Relaxed structures from a DFT study of HCO adsorbed on Rh(111) precovered with 6.0 Cl per nm²

They can include metastable forms and reference structures, such as a clean host or a free molecule. Learned potentials proposed many of the starting structures, and made any amorphous part.

A slab (CCl6HORh64), relaxed in rev-vdW-DF2 with the first 32 atoms held:
73
Lattice="10.7803 0 0 -5.3901 9.336 0 0 0 22.5" pbc="T T F"
Rh 0 1.556 6
Rh 2.695 1.556 6
Rh 5.39 1.556 6
Rh 8.085 1.556 6
Rh -1.347 3.89 6
Rh 1.347 3.89 6
Rh 4.043 3.89 6
Rh 6.738 3.89 6
Rh -2.695 6.224 6
Rh 0 6.224 6
Rh 2.695 6.224 6
Rh 5.39 6.224 6
Rh -4.043 8.558 6
Rh -1.348 8.558 6
Rh 1.348 8.558 6
Rh 4.043 8.558 6
Rh 1.347 0.778 8.2
Rh 4.043 0.778 8.2
Rh 6.738 0.778 8.2
Rh 9.433 0.778 8.2
Rh 0 3.112 8.2
Rh 2.695 3.112 8.2
Rh 5.39 3.112 8.2
Rh 8.085 3.112 8.2
Rh -1.347 5.446 8.2
Rh 1.347 5.446 8.2
Rh 4.043 5.446 8.2
Rh 6.738 5.446 8.2
Rh -2.695 7.78 8.2
Rh 0 7.78 8.2
Rh 2.695 7.78 8.2
Rh 5.39 7.78 8.2
Rh 5.387 0.02 10.373
Rh 10.772 0.005 10.369
Rh -1.345 2.33 10.41
Rh 1.337 2.343 10.37
Rh 4.031 2.323 10.364
Rh 6.75 2.32 10.371
Rh -0.005 4.672 10.359
Rh 2.705 4.664 10.366
Rh 5.388 4.681 10.368
Rh 8.071 4.656 10.367
Rh -4.036 7.003 10.369
Rh -1.335 6.997 10.382
Rh 1.344 7.011 10.364
Rh 4.026 6.999 10.374
Rh -2.703 9.323 10.4
Rh 2.698 9.301 10.421
Rh 5.365 1.562 12.519
Rh 1.354 3.888 12.52
Rh 4.036 3.897 12.523
Rh 6.734 3.901 12.522
Rh 0.004 6.234 12.513
Rh 2.705 6.213 12.524
Rh 5.382 6.208 12.524
Rh -4.015 8.532 12.524
Rh -1.358 8.569 12.543
Rh 0.005 1.598 12.558
Rh 2.674 1.563 12.554
Rh 8.105 1.587 12.554
Rh -1.375 3.893 12.566
Rh -2.695 6.21 12.552
Rh 1.335 8.595 12.735
Rh 4.004 8.568 12.7
C 2.719 9.074 14.248
Cl 5.324 3.143 14.417
Cl 1.501 5.399 14.434
O 8.109 0.984 14.544
Cl 1.367 1.562 14.547
Cl -2.063 5.061 14.546
Cl 5.514 7.621 14.454
Cl -0.264 8.527 14.612
H 2.715 8.361 15.097

A slab (CCl6HORh64), relaxed in rev-vdW-DF2 with the first 32 atoms held:
73
Lattice="10.7803 0 0 -5.3901 9.336 0 0 0 22.5" pbc="T T F"
Rh 0 1.556 6
Rh 2.695 1.556 6
Rh 5.39 1.556 6
Rh 8.085 1.556 6
Rh -1.347 3.89 6
Rh 1.347 3.89 6
Rh 4.043 3.89 6
Rh 6.738 3.89 6
Rh -2.695 6.224 6
Rh 0 6.224 6
Rh 2.695 6.224 6
Rh 5.39 6.224 6
Rh -4.043 8.558 6
Rh -1.348 8.558 6
Rh 1.348 8.558 6
Rh 4.043 8.558 6
Rh 1.347 0.778 8.2
Rh 4.043 0.778 8.2
Rh 6.738 0.778 8.2
Rh 9.433 0.778 8.2
Rh 0 3.112 8.2
Rh 2.695 3.112 8.2
Rh 5.39 3.112 8.2
Rh 8.085 3.112 8.2
Rh -1.347 5.446 8.2
Rh 1.347 5.446 8.2
Rh 4.043 5.446 8.2
Rh 6.738 5.446 8.2
Rh -2.695 7.78 8.2
Rh 0 7.78 8.2
Rh 2.695 7.78 8.2
Rh 5.39 7.78 8.2
Rh 5.394 0.005 10.371
Rh 8.074 0.004 10.412
Rh 10.768 0.018 10.367
Rh 1.354 2.329 10.365
Rh 6.705 2.346 10.423
Rh 9.411 2.331 10.367
Rh 4.044 2.353 10.375
Rh -2.683 4.66 10.374
Rh -0.01 4.684 10.369
Rh 2.679 4.663 10.367
Rh 5.395 4.667 10.365
Rh -1.359 7.016 10.4
Rh 1.354 7.006 10.366
Rh 4.043 7.006 10.359
Rh 6.723 6.994 10.382
Rh -2.702 9.327 10.369
Rh 0.005 1.556 12.518
Rh 2.682 1.57 12.516
Rh -1.34 3.907 12.516
Rh 1.351 3.894 12.527
Rh 4.014 3.889 12.528
Rh -2.688 6.228 12.54
Rh 0.008 6.242 12.548
Rh 2.681 6.222 12.517
Rh 5.387 6.217 12.512
Rh -1.391 8.548 12.523
Rh 8.1 1.527 12.562
Rh 1.379 8.533 12.558
Rh -4.062 8.57 12.554
Rh 4.051 8.579 12.562
Rh 5.413 1.586 12.691
Rh 6.764 3.884 12.723
C 6.486 2.454 14.243
Cl 3.834 0.755 14.443
Cl 0.033 3.159 14.415
Cl 3.91 5.34 14.432
O 7.561 1.829 14.546
Cl 0.653 7.378 14.549
Cl 5.406 8.595 14.545
Cl 7.489 5.312 14.607
H 5.867 2.813 15.089

A slab (CCl6HORh64), relaxed in rev-vdW-DF2 with the first 32 atoms held:
73
Lattice="10.7803 0 0 -5.3901 9.336 0 0 0 22.5" pbc="T T F"
Rh 0 1.556 6
Rh 2.695 1.556 6
Rh 5.39 1.556 6
Rh 8.085 1.556 6
Rh -1.347 3.89 6
Rh 1.347 3.89 6
Rh 4.043 3.89 6
Rh 6.738 3.89 6
Rh -2.695 6.224 6
Rh 0 6.224 6
Rh 2.695 6.224 6
Rh 5.39 6.224 6
Rh -4.043 8.558 6
Rh -1.348 8.558 6
Rh 1.348 8.558 6
Rh 4.043 8.558 6
Rh 1.347 0.778 8.2
Rh 4.043 0.778 8.2
Rh 6.738 0.778 8.2
Rh 9.433 0.778 8.2
Rh 0 3.112 8.2
Rh 2.695 3.112 8.2
Rh 5.39 3.112 8.2
Rh 8.085 3.112 8.2
Rh -1.347 5.446 8.2
Rh 1.347 5.446 8.2
Rh 4.043 5.446 8.2
Rh 6.738 5.446 8.2
Rh -2.695 7.78 8.2
Rh 0 7.78 8.2
Rh 2.695 7.78 8.2
Rh 5.39 7.78 8.2
Rh 5.397 0.009 10.358
Rh 8.064 0.007 10.402
Rh 10.76 0.005 10.376
Rh 1.34 2.347 10.362
Rh 4.027 2.328 10.379
Rh 6.737 2.344 10.393
Rh 9.429 2.326 10.401
Rh 0.001 4.688 10.372
Rh 2.699 4.664 10.424
Rh 5.384 4.655 10.369
Rh 8.091 4.657 10.369
Rh -4.048 7.013 10.37
Rh -1.358 7.003 10.375
Rh 1.353 7.006 10.368
Rh 4.048 6.995 10.371
Rh -2.685 9.334 10.363
Rh -0.031 1.542 12.528
Rh 2.682 1.561 12.519
Rh 6.757 3.881 12.525
Rh -2.69 6.238 12.53
Rh -0.01 6.229 12.531
Rh 5.388 6.229 12.524
Rh -4.04 8.546 12.528
Rh -1.365 8.575 12.527
Rh 1.33 8.606 12.534
Rh 8.072 1.562 12.602
Rh -1.331 3.898 12.555
Rh 1.34 3.928 12.571
Rh 4.014 3.878 12.582
Rh 2.721 6.218 12.561
Rh 4.032 8.542 12.559
Rh 5.36 1.6 12.668
Cl 1.358 0.724 14.406
C 4.925 2.214 14.447
Cl 6.814 5.454 14.409
Cl -0.08 7.889 14.424
Cl 0.011 4.089 14.54
Cl 3.454 7.323 14.545
O 4.31 3.28 14.639
Cl 8.113 1.607 14.887
H 5.259 1.616 15.325

A slab (CCl6HORh64), relaxed in rev-vdW-DF2 with the first 32 atoms held:
73
Lattice="10.7803 0 0 -5.3901 9.336 0 0 0 22.5" pbc="T T F"
Rh 0 1.556 6
Rh 2.695 1.556 6
Rh 5.39 1.556 6
Rh 8.085 1.556 6
Rh -1.347 3.89 6
Rh 1.347 3.89 6
Rh 4.043 3.89 6
Rh 6.738 3.89 6
Rh -2.695 6.224 6
Rh 0 6.224 6
Rh 2.695 6.224 6
Rh 5.39 6.224 6
Rh -4.043 8.558 6
Rh -1.348 8.558 6
Rh 1.348 8.558 6
Rh 4.043 8.558 6
Rh 1.347 0.778 8.2
Rh 4.043 0.778 8.2
Rh 6.738 0.778 8.2
Rh 9.433 0.778 8.2
Rh 0 3.112 8.2
Rh 2.695 3.112 8.2
Rh 5.39 3.112 8.2
Rh 8.085 3.112 8.2
Rh -1.347 5.446 8.2
Rh 1.347 5.446 8.2
Rh 4.043 5.446 8.2
Rh 6.738 5.446 8.2
Rh -2.695 7.78 8.2
Rh 0 7.78 8.2
Rh 2.695 7.78 8.2
Rh 5.39 7.78 8.2
Rh 5.394 0.005 10.371
Rh 8.074 0.003 10.412
Rh 10.768 0.018 10.367
Rh 1.354 2.329 10.365
Rh 6.705 2.346 10.424
Rh 9.411 2.331 10.368
Rh 4.043 2.353 10.375
Rh -2.683 4.66 10.375
Rh -0.01 4.684 10.369
Rh 2.679 4.662 10.367
Rh 5.395 4.668 10.365
Rh -1.359 7.016 10.399
Rh 1.354 7.005 10.366
Rh 4.043 7.006 10.359
Rh 6.723 6.994 10.383
Rh -2.701 9.327 10.368
Rh 0.006 1.556 12.518
Rh 2.682 1.569 12.517
Rh -1.338 3.906 12.517
Rh 1.351 3.894 12.526
Rh 4.015 3.889 12.53
Rh -2.687 6.227 12.541
Rh 0.009 6.242 12.548
Rh 2.682 6.22 12.518
Rh 5.387 6.217 12.514
Rh -1.391 8.547 12.524
Rh 8.1 1.524 12.563
Rh 1.379 8.531 12.558
Rh -4.062 8.569 12.554
Rh 4.052 8.578 12.563
Rh 5.413 1.585 12.692
Rh 6.768 3.883 12.724
C 6.488 2.453 14.243
Cl 3.837 0.752 14.444
Cl 0.04 3.162 14.417
Cl 3.918 5.343 14.432
O 7.563 1.826 14.546
Cl 0.657 7.374 14.549
Cl 5.407 8.595 14.546
Cl 7.501 5.307 14.609
H 5.871 2.813 15.09

A slab (CCl6HORh64), relaxed in rev-vdW-DF2 with the first 32 atoms held:
73
Lattice="10.7803 0 0 -5.3901 9.336 0 0 0 22.5" pbc="T T F"
Rh 0 1.556 6
Rh 2.695 1.556 6
Rh 5.39 1.556 6
Rh 8.085 1.556 6
Rh -1.347 3.89 6
Rh 1.347 3.89 6
Rh 4.043 3.89 6
Rh 6.738 3.89 6
Rh -2.695 6.224 6
Rh 0 6.224 6
Rh 2.695 6.224 6
Rh 5.39 6.224 6
Rh -4.043 8.558 6
Rh -1.348 8.558 6
Rh 1.348 8.558 6
Rh 4.043 8.558 6
Rh 1.347 0.778 8.2
Rh 4.043 0.778 8.2
Rh 6.738 0.778 8.2
Rh 9.433 0.778 8.2
Rh 0 3.112 8.2
Rh 2.695 3.112 8.2
Rh 5.39 3.112 8.2
Rh 8.085 3.112 8.2
Rh -1.347 5.446 8.2
Rh 1.347 5.446 8.2
Rh 4.043 5.446 8.2
Rh 6.738 5.446 8.2
Rh -2.695 7.78 8.2
Rh 0 7.78 8.2
Rh 2.695 7.78 8.2
Rh 5.39 7.78 8.2
Rh 0.01 0 10.405
Rh 2.687 0.009 10.376
Rh 1.342 2.333 10.36
Rh 4.051 2.327 10.366
Rh 6.737 2.34 10.367
Rh 9.419 2.316 10.369
Rh -2.684 4.667 10.373
Rh 0.009 4.664 10.387
Rh 2.691 4.676 10.361
Rh 5.376 4.67 10.379
Rh -1.353 6.99 10.402
Rh 1.348 7.021 10.373
Rh 4.049 6.995 10.41
Rh 6.729 7.01 10.37
Rh -0.009 9.326 10.372
Rh 2.702 9.327 10.365
Rh 2.699 1.552 12.523
Rh 5.381 1.564 12.522
Rh 8.087 1.554 12.521
Rh 1.348 3.891 12.509
Rh 4.052 3.897 12.534
Rh 6.729 3.87 12.522
Rh -2.667 6.195 12.536
Rh 1.34 8.553 12.532
Rh -0.033 1.552 12.557
Rh -1.349 3.872 12.559
Rh -0.007 6.234 12.566
Rh 5.355 6.222 12.561
Rh 2.679 6.251 12.566
Rh -4.04 8.587 12.569
Rh -1.368 8.563 12.559
Rh 4.067 8.534 12.686
Cl 6.647 0.825 14.424
Cl 2.826 3.084 14.417
Cl 6.753 5.322 14.402
Cl 1.286 6.274 14.55
Cl -0.722 2.724 14.559
Cl -2.664 8.569 14.555
C 4.183 8.414 14.66
H 9.31 0.056 15.141
O 4.478 7.447 15.31
